Relaxed structures from a DFT study of an adlayer of N(CH3)2 on Si-terminated hexagonal MoSi2(10-11)

They can include metastable forms and reference structures, such as a clean host or a free molecule. Learned potentials proposed many of the starting structures, and made any amorphous part.

A slab (C2H6Mo18NSi42), relaxed in rev-vdW-DF2 with the first 27 atoms held:
69
Lattice="10.3614 0 0 -1.1248 10.3002 0 0 0 25" pbc="T T F"
Si 4.466 0.665 6
Si 9.451 2.389 6.018
Si 7.545 4.098 6
Si 2.169 5.822 6.018
Si 0.262 7.532 6
Si 5.248 9.255 6.018
Si 1.502 1.751 6.596
Si 4.58 5.184 6.596
Si 7.659 8.617 6.596
Si 7.383 1.099 7.139
Mo 5.476 2.832 7.148
Si 0.1 4.532 7.139
Mo 8.555 6.265 7.148
Si 3.179 7.965 7.139
Mo 1.273 9.699 7.148
Mo 9.818 0.487 7.717
Mo 2.536 3.92 7.717
Mo 5.614 7.354 7.717
Si 3.408 1.566 8.296
Mo 8.417 3.292 8.287
Si 6.487 4.999 8.296
Mo 1.134 6.726 8.287
Si -0.796 8.433 8.296
Mo 4.213 10.159 8.287
Si 0.491 2.657 8.839
Si 3.57 6.09 8.839
Si 6.649 9.524 8.839
Si 1.389 0.371 9.371
Si 6.37 2.109 9.419
Si 4.474 3.805 9.379
Si 9.437 5.54 9.441
Si 7.557 7.232 9.391
Si 2.15 8.971 9.421
Si 8.777 1.468 10.058
Si 1.476 4.907 10.057
Si 4.544 8.339 10.063
Mo 2.348 2.558 10.484
Mo 5.45 5.99 10.509
Mo 8.502 9.419 10.476
Si 4.269 0.827 10.577
Si 7.354 4.284 10.617
Si 0.051 7.693 10.597
Mo 9.789 3.603 11.147
Mo 2.484 7.053 11.138
Mo 6.696 0.191 11.164
Mo 5.254 3.045 11.628
Mo 1.062 9.918 11.608
Mo 8.357 6.508 11.694
Si 6.45 8.162 11.742
Si 0.326 1.276 11.827
Si 3.315 4.687 11.832
Si 7.665 2.35 12.16
Si 0.406 5.806 12.219
Si 3.451 9.266 12.238
Si 8.766 0.015 12.821
Si 3.216 1.718 12.826
Si 4.421 6.922 12.811
Si -0.944 8.656 12.825
Si 1.475 3.434 12.859
Si 5.856 5.069 12.948
N 7.392 5.739 13.78
H 8.48 3.894 13.881
H 6.54 7.63 14.349
C 8.189 4.732 14.525
C 7.114 6.805 14.784
H 9.114 5.208 14.886
H 8.074 7.209 15.143
H 7.621 4.346 15.39
H 6.552 6.39 15.639

A slab (C2H6Mo18NSi42), relaxed in rev-vdW-DF2 with the first 27 atoms held:
69
Lattice="10.3614 0 0 -1.1248 10.3002 0 0 0 25" pbc="T T F"
Si 4.466 0.665 6
Si 9.451 2.389 6.018
Si 7.545 4.098 6
Si 2.169 5.822 6.018
Si 0.262 7.532 6
Si 5.248 9.255 6.018
Si 1.502 1.751 6.596
Si 4.58 5.184 6.596
Si 7.659 8.617 6.596
Si 7.383 1.099 7.139
Mo 5.476 2.832 7.148
Si 0.1 4.532 7.139
Mo 8.555 6.265 7.148
Si 3.179 7.965 7.139
Mo 1.273 9.699 7.148
Mo 9.818 0.487 7.717
Mo 2.536 3.92 7.717
Mo 5.614 7.354 7.717
Si 3.408 1.566 8.296
Mo 8.417 3.292 8.287
Si 6.487 4.999 8.296
Mo 1.134 6.726 8.287
Si -0.796 8.433 8.296
Mo 4.213 10.159 8.287
Si 0.491 2.657 8.839
Si 3.57 6.09 8.839
Si 6.649 9.524 8.839
Si 1.388 0.37 9.375
Si 6.36 2.106 9.427
Si 4.469 3.806 9.374
Si 9.443 5.53 9.425
Si 7.552 7.237 9.375
Si 2.161 8.975 9.426
Si 8.758 1.483 10.074
Si 1.49 4.911 10.083
Si 4.554 8.342 10.064
Mo 2.345 2.556 10.479
Mo 5.423 5.988 10.477
Si 0.087 7.687 10.54
Mo 8.501 9.41 10.522
Si 4.272 0.839 10.586
Si 7.356 4.276 10.587
Mo 6.684 0.198 11.173
Mo 9.785 3.637 11.184
Mo 2.508 7.051 11.161
Mo 5.263 3.054 11.615
Mo 8.347 6.493 11.628
Mo 1.055 9.91 11.618
Si 0.332 1.29 11.802
Si 3.392 4.706 11.844
Si 6.433 8.121 11.765
Si 0.396 5.844 12.229
Si 3.451 9.264 12.228
Si 7.651 2.435 12.272
Si 8.72 0.163 12.701
Si 3.232 1.735 12.826
Si 1.495 3.453 12.833
Si 6.293 5.178 12.823
Si 4.557 6.879 12.823
Si -0.857 8.537 12.819
N 8.332 9.543 14.17
H 6.935 7.943 14.358
H 0.576 0.741 14.514
C 7.446 8.679 14.989
C 10.248 0.108 15.085
H 6.696 9.298 15.509
H 9.571 0.745 15.676
H 8.055 8.141 15.732
H -0.652 9.767 15.762

A slab (C2H6Mo18NSi42), relaxed in rev-vdW-DF2 with the first 27 atoms held:
69
Lattice="10.3614 0 0 -1.1248 10.3002 0 0 0 25" pbc="T T F"
Si 4.466 0.665 6
Si 9.451 2.389 6.018
Si 7.545 4.098 6
Si 2.169 5.822 6.018
Si 0.262 7.532 6
Si 5.248 9.255 6.018
Si 1.502 1.751 6.596
Si 4.58 5.184 6.596
Si 7.659 8.617 6.596
Si 7.383 1.099 7.139
Mo 5.476 2.832 7.148
Si 0.1 4.532 7.139
Mo 8.555 6.265 7.148
Si 3.179 7.965 7.139
Mo 1.273 9.699 7.148
Mo 9.818 0.487 7.717
Mo 2.536 3.92 7.717
Mo 5.614 7.354 7.717
Si 3.408 1.566 8.296
Mo 8.417 3.292 8.287
Si 6.487 4.999 8.296
Mo 1.134 6.726 8.287
Si -0.796 8.433 8.296
Mo 4.213 10.159 8.287
Si 0.491 2.657 8.839
Si 3.57 6.09 8.839
Si 6.649 9.524 8.839
Si 1.39 0.373 9.374
Si 6.364 2.097 9.425
Si 4.473 3.804 9.375
Si 9.443 5.541 9.426
Si 7.546 7.237 9.375
Si 2.156 8.973 9.427
Si 8.772 1.477 10.083
Si 1.475 4.908 10.064
Si 4.554 8.35 10.073
Mo 2.344 2.554 10.477
Si 7.369 4.253 10.54
Mo 5.422 5.977 10.522
Mo 8.503 9.423 10.479
Si 4.277 0.842 10.587
Si 0.068 7.705 10.586
Mo 6.706 0.204 11.184
Mo 9.79 3.617 11.161
Mo 2.48 7.064 11.172
Mo 5.268 3.059 11.628
Mo 8.337 6.477 11.618
Mo 1.06 9.921 11.615
Si 0.313 1.272 11.844
Si 3.354 4.688 11.764
Si 6.49 8.157 11.802
Si 7.678 2.41 12.229
Si 0.372 5.83 12.228
Si 3.447 9.3 12.273
Si 4.516 7.029 12.7
Si 8.777 0.019 12.833
Si 3.214 1.744 12.823
Si 1.478 3.445 12.822
Si 6.424 5.101 12.819
Si 9.391 8.602 12.826
N 5.252 6.109 14.17
H 3.833 4.529 14.359
H 6.747 7.592 14.516
C 4.361 5.252 14.99
C 6.044 6.974 15.085
H 3.625 5.879 15.521
H 4.968 4.7 15.725
H 5.368 7.626 15.663
H 6.614 6.332 15.776

A slab (C2H6Mo18NSi42), relaxed in rev-vdW-DF2 with the first 27 atoms held:
69
Lattice="10.3614 0 0 -1.1248 10.3002 0 0 0 25" pbc="T T F"
Si 4.466 0.665 6
Si 9.451 2.389 6.018
Si 7.545 4.098 6
Si 2.169 5.822 6.018
Si 0.262 7.532 6
Si 5.248 9.255 6.018
Si 1.502 1.751 6.596
Si 4.58 5.184 6.596
Si 7.659 8.617 6.596
Si 7.383 1.099 7.139
Mo 5.476 2.832 7.148
Si 0.1 4.532 7.139
Mo 8.555 6.265 7.148
Si 3.179 7.965 7.139
Mo 1.273 9.699 7.148
Mo 9.818 0.487 7.717
Mo 2.536 3.92 7.717
Mo 5.614 7.354 7.717
Si 3.408 1.566 8.296
Mo 8.417 3.292 8.287
Si 6.487 4.999 8.296
Mo 1.134 6.726 8.287
Si -0.796 8.433 8.296
Mo 4.213 10.159 8.287
Si 0.491 2.657 8.839
Si 3.57 6.09 8.839
Si 6.649 9.524 8.839
Si 1.39 0.372 9.375
Si 6.364 2.097 9.425
Si 4.473 3.804 9.375
Si 9.443 5.541 9.426
Si 7.546 7.237 9.375
Si 2.156 8.973 9.427
Si 8.772 1.477 10.083
Si 1.475 4.908 10.064
Si 4.553 8.35 10.073
Mo 2.344 2.554 10.478
Si 7.369 4.253 10.54
Mo 5.422 5.977 10.522
Mo 8.503 9.423 10.479
Si 4.277 0.842 10.587
Si 0.068 7.705 10.586
Mo 6.706 0.203 11.185
Mo 9.79 3.617 11.161
Mo 2.48 7.064 11.172
Mo 5.268 3.059 11.628
Mo 8.337 6.477 11.618
Mo 1.06 9.921 11.615
Si 0.313 1.272 11.844
Si 3.354 4.688 11.765
Si 6.49 8.157 11.801
Si 7.678 2.411 12.229
Si 0.372 5.83 12.228
Si 3.447 9.3 12.272
Si 4.516 7.028 12.699
Si 8.778 0.019 12.833
Si 3.214 1.744 12.823
Si 1.478 3.445 12.823
Si 6.426 5.102 12.819
Si 9.391 8.602 12.826
N 5.255 6.11 14.17
H 3.848 4.518 14.363
H 6.746 7.598 14.513
C 4.365 5.252 14.991
C 6.045 6.978 15.083
H 3.621 5.876 15.513
H 4.973 4.711 15.735
H 5.368 7.628 15.661
H 6.618 6.339 15.774

A slab (C4H12Mo18N2Si42), relaxed in rev-vdW-DF2 with the first 27 atoms held:
78
Lattice="10.3614 0 0 -1.1248 10.3002 0 0 0 25" pbc="T T F"
Si 4.466 0.665 6
Si 9.451 2.389 6.018
Si 7.545 4.098 6
Si 2.169 5.822 6.018
Si 0.262 7.532 6
Si 5.248 9.255 6.018
Si 1.502 1.751 6.596
Si 4.58 5.184 6.596
Si 7.659 8.617 6.596
Si 7.383 1.099 7.139
Mo 5.476 2.832 7.148
Si 0.1 4.532 7.139
Mo 8.555 6.265 7.148
Si 3.179 7.965 7.139
Mo 1.273 9.699 7.148
Mo 9.818 0.487 7.717
Mo 2.536 3.92 7.717
Mo 5.614 7.354 7.717
Si 3.408 1.566 8.296
Mo 8.417 3.292 8.287
Si 6.487 4.999 8.296
Mo 1.134 6.726 8.287
Si -0.796 8.433 8.296
Mo 4.213 10.159 8.287
Si 0.491 2.657 8.839
Si 3.57 6.09 8.839
Si 6.649 9.524 8.839
Si 1.399 0.364 9.403
Si 6.353 2.102 9.432
Si 4.478 3.795 9.388
Si 9.442 5.539 9.409
Si 7.552 7.235 9.374
Si 2.16 8.979 9.427
Si 8.751 1.462 10.04
Si 1.478 4.896 10.036
Si 4.562 8.33 10.03
Mo 2.377 2.555 10.505
Mo 5.429 5.986 10.482
Mo 8.536 9.416 10.515
Si 4.264 0.834 10.623
Si 7.332 4.249 10.578
Si 0.069 7.703 10.601
Mo 6.703 0.166 11.119
Mo 9.766 3.614 11.127
Mo 2.5 7.042 11.133
Mo 8.337 6.471 11.622
Mo 5.29 3.069 11.69
Si 3.385 4.729 11.736
Mo 1.077 9.929 11.711
Si 0.234 1.269 11.778
Si 6.396 8.113 11.807
Si 7.694 2.382 12.218
Si 0.375 5.773 12.156
Si 3.493 9.189 12.161
Si 8.632 0.04 12.825
Si 1.338 3.491 12.823
Si 6.332 5.203 12.821
Si 2.855 1.703 12.901
Si 4.543 6.861 12.855
Si 8.921 8.471 12.951
N 4.35 2.339 13.799
N 0.092 9.106 13.814
H 5.411 0.482 13.878
H 1.227 7.288 13.855
H 0.336 0.663 14.442
H 3.493 4.221 14.367
C 5.139 1.32 14.529
C 0.907 8.093 14.526
C 4.072 3.399 14.801
H 6.075 1.784 14.882
H 1.819 8.579 14.911
C -0.216 10.126 14.852
H 5.029 3.807 15.162
H 1.858 0.218 15.256
H 4.577 0.942 15.403
H 0.345 7.66 15.374
H 3.51 2.979 15.657
H -0.791 9.669 15.679

A slab (C4H12Mo18N2Si42), relaxed in rev-vdW-DF2 with the first 27 atoms held:
78
Lattice="10.3614 0 0 -1.1248 10.3002 0 0 0 25" pbc="T T F"
Si 4.466 0.665 6
Si 9.451 2.389 6.018
Si 7.545 4.098 6
Si 2.169 5.822 6.018
Si 0.262 7.532 6
Si 5.248 9.255 6.018
Si 1.502 1.751 6.596
Si 4.58 5.184 6.596
Si 7.659 8.617 6.596
Si 7.383 1.099 7.139
Mo 5.476 2.832 7.148
Si 0.1 4.532 7.139
Mo 8.555 6.265 7.148
Si 3.179 7.965 7.139
Mo 1.273 9.699 7.148
Mo 9.818 0.487 7.717
Mo 2.536 3.92 7.717
Mo 5.614 7.354 7.717
Si 3.408 1.566 8.296
Mo 8.417 3.292 8.287
Si 6.487 4.999 8.296
Mo 1.134 6.726 8.287
Si -0.796 8.433 8.296
Mo 4.213 10.159 8.287
Si 0.491 2.657 8.839
Si 3.57 6.09 8.839
Si 6.649 9.524 8.839
Si 1.396 0.363 9.393
Si 6.355 2.096 9.416
Si 4.473 3.802 9.371
Si 9.449 5.544 9.415
Si 7.551 7.235 9.379
Si 2.153 8.974 9.439
Si 1.483 4.894 10.034
Si 8.754 1.469 10.058
Si 4.547 8.339 10.052
Mo 2.347 2.548 10.476
Si 7.365 4.239 10.531
Mo 5.433 5.973 10.524
Mo 8.533 9.421 10.508
Si 4.261 0.831 10.588
Si 0.071 7.716 10.614
Mo 6.694 0.196 11.144
Mo 2.49 7.04 11.142
Mo 9.782 3.616 11.15
Mo 5.273 3.058 11.624
Mo 8.333 6.468 11.634
Si 3.355 4.678 11.748
Mo 1.085 9.941 11.699
Si 0.292 1.289 11.755
Si 6.415 8.132 11.798
Si 7.671 2.399 12.233
Si 0.382 5.769 12.152
Si 3.483 9.286 12.261
Si 4.485 7.003 12.714
Si 8.637 0.051 12.82
Si 3.248 1.792 12.819
Si 1.466 3.435 12.818
Si 6.424 5.091 12.822
Si 8.948 8.496 12.939
N 0.114 9.163 13.791
H 1.201 7.322 13.877
N 5.215 6.074 14.184
H 3.838 4.453 14.34
H 0.384 0.747 14.366
C 0.908 8.152 14.529
H 6.631 7.62 14.566
C -0.161 10.225 14.795
H 1.832 8.628 14.896
C 4.337 5.186 14.983
C 5.969 6.945 15.119
H 1.924 0.333 15.15
H 0.338 7.759 15.391
H 3.578 5.787 15.512
H 4.949 4.644 15.722
H 5.266 7.542 15.725
H -0.718 9.805 15.654
H 6.579 6.313 15.784

A slab (C4H12Mo18N2Si42), relaxed in rev-vdW-DF2 with the first 27 atoms held:
78
Lattice="10.3614 0 0 -1.1248 10.3002 0 0 0 25" pbc="T T F"
Si 4.466 0.665 6
Si 9.451 2.389 6.018
Si 7.545 4.098 6
Si 2.169 5.822 6.018
Si 0.262 7.532 6
Si 5.248 9.255 6.018
Si 1.502 1.751 6.596
Si 4.58 5.184 6.596
Si 7.659 8.617 6.596
Si 7.383 1.099 7.139
Mo 5.476 2.832 7.148
Si 0.1 4.532 7.139
Mo 8.555 6.265 7.148
Si 3.179 7.965 7.139
Mo 1.273 9.699 7.148
Mo 9.818 0.487 7.717
Mo 2.536 3.92 7.717
Mo 5.614 7.354 7.717
Si 3.408 1.566 8.296
Mo 8.417 3.292 8.287
Si 6.487 4.999 8.296
Mo 1.134 6.726 8.287
Si -0.796 8.433 8.296
Mo 4.213 10.159 8.287
Si 0.491 2.657 8.839
Si 3.57 6.09 8.839
Si 6.649 9.524 8.839
Si 1.388 0.372 9.376
Si 6.355 2.08 9.434
Si 4.476 3.798 9.407
Si 9.452 5.536 9.411
Si 7.547 7.231 9.369
Si 2.168 8.984 9.406
Si 8.768 1.46 10.045
Si 1.477 4.895 10.043
Si 4.573 8.322 10.036
Mo 2.37 2.549 10.51
Si 7.361 4.216 10.496
Mo 8.507 9.416 10.488
Si 4.281 0.851 10.597
Mo 5.417 5.968 10.57
Si 0.072 7.696 10.556
Mo 2.478 7.066 11.14
Mo 6.712 0.144 11.163
Mo 9.78 3.614 11.152
Mo 8.38 6.461 11.606
Mo 1.047 9.914 11.618
Mo 5.299 3.042 11.71
Si 3.334 4.695 11.742
Si 0.232 1.251 11.834
Si 6.517 8.121 11.794
Si 3.415 9.242 12.143
Si 7.719 2.336 12.212
Si 0.408 5.837 12.212
Si 6.691 4.939 12.717
Si 4.423 7.026 12.745
Si 1.376 3.496 12.83
Si 9.397 8.569 12.819
Si 7.656 10.276 12.878
Si 2.772 1.619 12.95
N 4.333 2.264 13.773
H 5.388 0.401 13.886
H 3.527 4.172 14.321
C 5.113 1.249 14.523
H 2.316 6.795 14.529
N 4.425 6.84 14.467
H 6.512 7.086 14.709
C 4.097 3.351 14.762
H 6.048 1.71 14.88
H 5.073 3.744 15.091
C 3.175 6.84 15.215
C 5.6 6.992 15.314
H 4.539 0.88 15.393
H 3.548 2.961 15.639
H 3.086 7.757 15.829
H 3.125 5.97 15.895
H 5.505 7.898 15.943
H 5.717 6.123 15.989

A slab (C6H18Mo18N3Si42), relaxed in rev-vdW-DF2 with the first 27 atoms held:
87
Lattice="10.3614 0 0 -1.1248 10.3002 0 0 0 25" pbc="T T F"
Si 4.466 0.665 6
Si 9.451 2.389 6.018
Si 7.545 4.098 6
Si 2.169 5.822 6.018
Si 0.262 7.532 6
Si 5.248 9.255 6.018
Si 1.502 1.751 6.596
Si 4.58 5.184 6.596
Si 7.659 8.617 6.596
Si 7.383 1.099 7.139
Mo 5.476 2.832 7.148
Si 0.1 4.532 7.139
Mo 8.555 6.265 7.148
Si 3.179 7.965 7.139
Mo 1.273 9.699 7.148
Mo 9.818 0.487 7.717
Mo 2.536 3.92 7.717
Mo 5.614 7.354 7.717
Si 3.408 1.566 8.296
Mo 8.417 3.292 8.287
Si 6.487 4.999 8.296
Mo 1.134 6.726 8.287
Si -0.796 8.433 8.296
Mo 4.213 10.159 8.287
Si 0.491 2.657 8.839
Si 3.57 6.09 8.839
Si 6.649 9.524 8.839
Si 1.401 0.359 9.398
Si 6.362 2.104 9.418
Si 4.48 3.792 9.398
Si 9.441 5.538 9.418
Si 7.559 7.226 9.398
Si 2.158 8.971 9.418
Si 8.762 1.453 10.012
Si 1.479 4.886 10.013
Si 4.558 8.32 10.012
Mo 2.384 2.547 10.51
Mo 5.463 5.981 10.51
Mo 8.542 9.414 10.51
Si 4.266 0.822 10.599
Si 7.345 4.256 10.599
Si 0.062 7.689 10.599
Mo 6.704 0.165 11.109
Mo 9.783 3.598 11.11
Mo 2.5 7.032 11.109
Mo 5.293 3.053 11.711
Mo 8.371 6.486 11.711
Mo 1.089 9.92 11.71
Si 0.244 1.267 11.756
Si 3.323 4.7 11.756
Si 6.401 8.133 11.755
Si 7.699 2.326 12.149
Si 0.416 5.759 12.149
Si 3.495 9.193 12.149
Si 8.621 0.041 12.842
Si 1.341 3.474 12.843
Si 4.418 6.907 12.842
Si 2.854 1.679 12.895
Si 5.932 5.114 12.894
Si 9.011 8.548 12.894
N 4.337 2.271 13.832
N 7.414 5.707 13.832
N 0.132 9.14 13.832
H 5.433 0.433 13.856
H 8.509 3.87 13.858
H 1.229 7.304 13.855
H 0.379 0.696 14.452
C 5.142 1.246 14.531
H 3.46 4.127 14.454
C 8.218 4.684 14.532
H 6.537 7.564 14.451
C 0.936 8.115 14.531
H 6.07 1.715 14.901
C 4.031 3.29 14.866
H 9.146 5.153 14.901
C 7.105 6.726 14.866
H 1.863 8.584 14.903
C -0.177 10.158 14.866
H 1.895 0.247 15.279
H 4.979 3.68 15.275
H 8.052 7.116 15.278
H 4.586 0.828 15.393
H 7.662 4.266 15.394
H 0.378 7.696 15.391
H 3.452 2.834 15.693
H 6.523 6.27 15.689
H -0.759 9.701 15.69

A slab (C6H18Mo18N3Si42), relaxed in rev-vdW-DF2 with the first 27 atoms held:
87
Lattice="10.3614 0 0 -1.1248 10.3002 0 0 0 25" pbc="T T F"
Si 4.466 0.665 6
Si 9.451 2.389 6.018
Si 7.545 4.098 6
Si 2.169 5.822 6.018
Si 0.262 7.532 6
Si 5.248 9.255 6.018
Si 1.502 1.751 6.596
Si 4.58 5.184 6.596
Si 7.659 8.617 6.596
Si 7.383 1.099 7.139
Mo 5.476 2.832 7.148
Si 0.1 4.532 7.139
Mo 8.555 6.265 7.148
Si 3.179 7.965 7.139
Mo 1.273 9.699 7.148
Mo 9.818 0.487 7.717
Mo 2.536 3.92 7.717
Mo 5.614 7.354 7.717
Si 3.408 1.566 8.296
Mo 8.417 3.292 8.287
Si 6.487 4.999 8.296
Mo 1.134 6.726 8.287
Si -0.796 8.433 8.296
Mo 4.213 10.159 8.287
Si 0.491 2.657 8.839
Si 3.57 6.09 8.839
Si 6.649 9.524 8.839
Si 1.392 0.373 9.385
Si 6.362 2.111 9.437
Si 4.48 3.79 9.383
Si 9.434 5.532 9.417
Si 7.551 7.233 9.363
Si 2.159 8.983 9.418
Si 8.745 1.469 10.045
Si 4.556 8.326 10.031
Si 1.468 4.892 10.065
Mo 2.384 2.556 10.515
Mo 5.424 5.975 10.47
Si 0.081 7.673 10.541
Mo 8.514 9.403 10.522
Si 4.276 0.851 10.614
Si 7.364 4.267 10.584
Mo 6.688 0.176 11.139
Mo 2.502 7.032 11.137
Mo 9.801 3.612 11.156
Mo 8.338 6.503 11.601
Mo 5.303 3.075 11.698
Si 3.416 4.737 11.676
Si 6.435 8.124 11.728
Mo 1.045 9.915 11.655
Si 0.213 1.224 11.779
Si 3.455 9.212 12.152
Si 7.695 2.428 12.27
Si 0.323 5.819 12.303
Si 8.665 0.136 12.729
Si 6.352 5.21 12.816
Si 4.585 6.874 12.793
Si -0.863 8.502 12.83
Si 2.759 1.675 12.959
Si 1.15 3.405 12.951
N 4.306 2.313 13.786
H 5.351 0.453 13.92
N 0.769 5.11 14.065
N 8.278 9.48 14.186
H 3.506 4.224 14.256
H 9.215 4.203 14.26
H 2.59 6.161 14.345
H 6.916 7.848 14.335
H 0.459 0.722 14.57
C 5.072 1.304 14.552
C 4.029 3.4 14.749
H 6.005 1.769 14.914
C -0.438 4.787 14.866
C 1.69 5.886 14.911
C 7.394 8.595 14.979
C 10.153 0.051 15.122
H 4.981 3.798 15.136
H 9.426 5.72 15.178
H 1.194 6.818 15.235
H 4.488 0.941 15.419
H 6.617 9.194 15.484
H 3.418 3.028 15.595
H 9.449 0.651 15.724
H 7.994 8.071 15.741
H -0.145 4.207 15.756
H 1.972 5.305 15.804
H -0.728 9.719 15.794

A slab (C6H18Mo18N3Si42), relaxed in rev-vdW-DF2 with the first 27 atoms held:
87
Lattice="10.3614 0 0 -1.1248 10.3002 0 0 0 25" pbc="T T F"
Si 4.466 0.665 6
Si 9.451 2.389 6.018
Si 7.545 4.098 6
Si 2.169 5.822 6.018
Si 0.262 7.532 6
Si 5.248 9.255 6.018
Si 1.502 1.751 6.596
Si 4.58 5.184 6.596
Si 7.659 8.617 6.596
Si 7.383 1.099 7.139
Mo 5.476 2.832 7.148
Si 0.1 4.532 7.139
Mo 8.555 6.265 7.148
Si 3.179 7.965 7.139
Mo 1.273 9.699 7.148
Mo 9.818 0.487 7.717
Mo 2.536 3.92 7.717
Mo 5.614 7.354 7.717
Si 3.408 1.566 8.296
Mo 8.417 3.292 8.287
Si 6.487 4.999 8.296
Mo 1.134 6.726 8.287
Si -0.796 8.433 8.296
Mo 4.213 10.159 8.287
Si 0.491 2.657 8.839
Si 3.57 6.09 8.839
Si 6.649 9.524 8.839
Si 1.391 0.364 9.393
Si 6.358 2.095 9.428
Si 4.473 3.802 9.352
Si 9.442 5.546 9.412
Si 7.546 7.231 9.382
Si 2.153 8.979 9.439
Si 1.48 4.894 10.027
Si 8.748 1.469 10.079
Si 4.549 8.357 10.065
Mo 2.336 2.546 10.476
Mo 5.433 5.982 10.511
Mo 8.531 9.413 10.5
Si 4.263 0.84 10.585
Si 7.353 4.21 10.559
Si 0.069 7.714 10.612
Mo 9.786 3.629 11.117
Mo 2.492 7.05 11.145
Mo 6.704 0.209 11.181
Mo 5.246 3.076 11.578
Mo 8.329 6.454 11.637
Si 3.349 4.688 11.727
Mo 1.077 9.944 11.695
Si 0.263 1.3 11.784
Si 6.423 8.128 11.797
Si 0.385 5.767 12.139
Si 3.477 9.31 12.272
Si 7.634 2.489 12.472
Si 4.486 7 12.708
Si 8.677 0.033 12.789
Si 3.26 1.791 12.823
Si 1.478 3.442 12.801
Si 6.386 5.063 12.804
Si 8.961 8.475 12.935
N 0.134 9.135 13.784
H 1.222 7.293 13.859
N 7.728 2.702 14.238
N 5.218 6.038 14.174
H 3.838 4.421 14.334
H 0.421 0.72 14.363
H 9.569 3.704 14.351
H 5.843 1.792 14.486
C 0.93 8.122 14.514
H 6.66 7.561 14.554
C -0.135 10.191 14.794
H 1.857 8.595 14.88
C 8.892 3.119 14.987
C 4.323 5.168 14.973
C 6.761 1.994 15.059
C 5.984 6.9 15.108
H 1.952 0.288 15.156
H 7.162 1.023 15.425
H 9.457 2.26 15.406
H 0.362 7.726 15.377
H 3.551 5.779 15.472
H -0.701 9.773 15.649
H 4.917 4.643 15.738
H 5.29 7.512 15.709
H 8.585 3.758 15.838
H 6.582 6.26 15.779
H 6.494 2.602 15.944

A slab (C6H18Mo18N3Si42), relaxed in rev-vdW-DF2 with the first 27 atoms held:
87
Lattice="10.3614 0 0 -1.1248 10.3002 0 0 0 25" pbc="T T F"
Si 4.466 0.665 6
Si 9.451 2.389 6.018
Si 7.545 4.098 6
Si 2.169 5.822 6.018
Si 0.262 7.532 6
Si 5.248 9.255 6.018
Si 1.502 1.751 6.596
Si 4.58 5.184 6.596
Si 7.659 8.617 6.596
Si 7.383 1.099 7.139
Mo 5.476 2.832 7.148
Si 0.1 4.532 7.139
Mo 8.555 6.265 7.148
Si 3.179 7.965 7.139
Mo 1.273 9.699 7.148
Mo 9.818 0.487 7.717
Mo 2.536 3.92 7.717
Mo 5.614 7.354 7.717
Si 3.408 1.566 8.296
Mo 8.417 3.292 8.287
Si 6.487 4.999 8.296
Mo 1.134 6.726 8.287
Si -0.796 8.433 8.296
Mo 4.213 10.159 8.287
Si 0.491 2.657 8.839
Si 3.57 6.09 8.839
Si 6.649 9.524 8.839
Si 1.392 0.363 9.393
Si 6.354 2.097 9.425
Si 4.47 3.802 9.356
Si 9.442 5.548 9.414
Si 7.548 7.231 9.382
Si 2.153 8.981 9.438
Si 1.477 4.895 10.029
Si 8.751 1.466 10.069
Si 4.546 8.352 10.056
Mo 2.333 2.545 10.478
Mo 5.436 5.977 10.52
Mo 8.537 9.408 10.495
Si 4.269 0.843 10.584
Si 7.355 4.213 10.559
Si 0.072 7.712 10.614
Mo 9.784 3.624 11.117
Mo 2.489 7.055 11.143
Mo 6.712 0.205 11.177
Mo 5.243 3.078 11.586
Mo 8.332 6.461 11.643
Si 3.346 4.694 11.727
Mo 1.081 9.949 11.696
Si 0.272 1.301 11.768
Si 6.413 8.121 11.785
Si 0.386 5.767 12.151
Si 3.48 9.312 12.27
Si 7.621 2.447 12.426
Si 4.475 7.016 12.704
Si 8.646 0.015 12.786
Si 3.265 1.784 12.825
Si 1.492 3.445 12.805
Si 6.384 5.082 12.812
Si 8.965 8.49 12.932
N 0.12 9.168 13.79
H 1.224 7.339 13.875
N 7.893 2.31 14.197
N 5.191 6.081 14.178
H 9.609 3.515 14.332
H 3.829 4.45 14.343
H 0.365 0.744 14.355
H 6.211 1.058 14.427
C 0.922 8.166 14.528
H 6.633 7.604 14.552
C -0.175 10.227 14.791
H 1.842 8.651 14.897
C 6.797 1.792 15.002
C 8.759 3.193 14.95
C 4.287 5.219 14.975
C 5.949 6.953 15.108
H 1.902 0.343 15.156
H 6.101 2.595 15.322
H 8.228 4.111 15.288
H 3.495 5.831 15.44
H 0.354 7.766 15.39
H -0.738 9.802 15.644
H 5.25 7.575 15.693
H 9.144 2.675 15.848
H 4.869 4.722 15.769
H 6.535 6.32 15.795
H 7.2 1.301 15.906
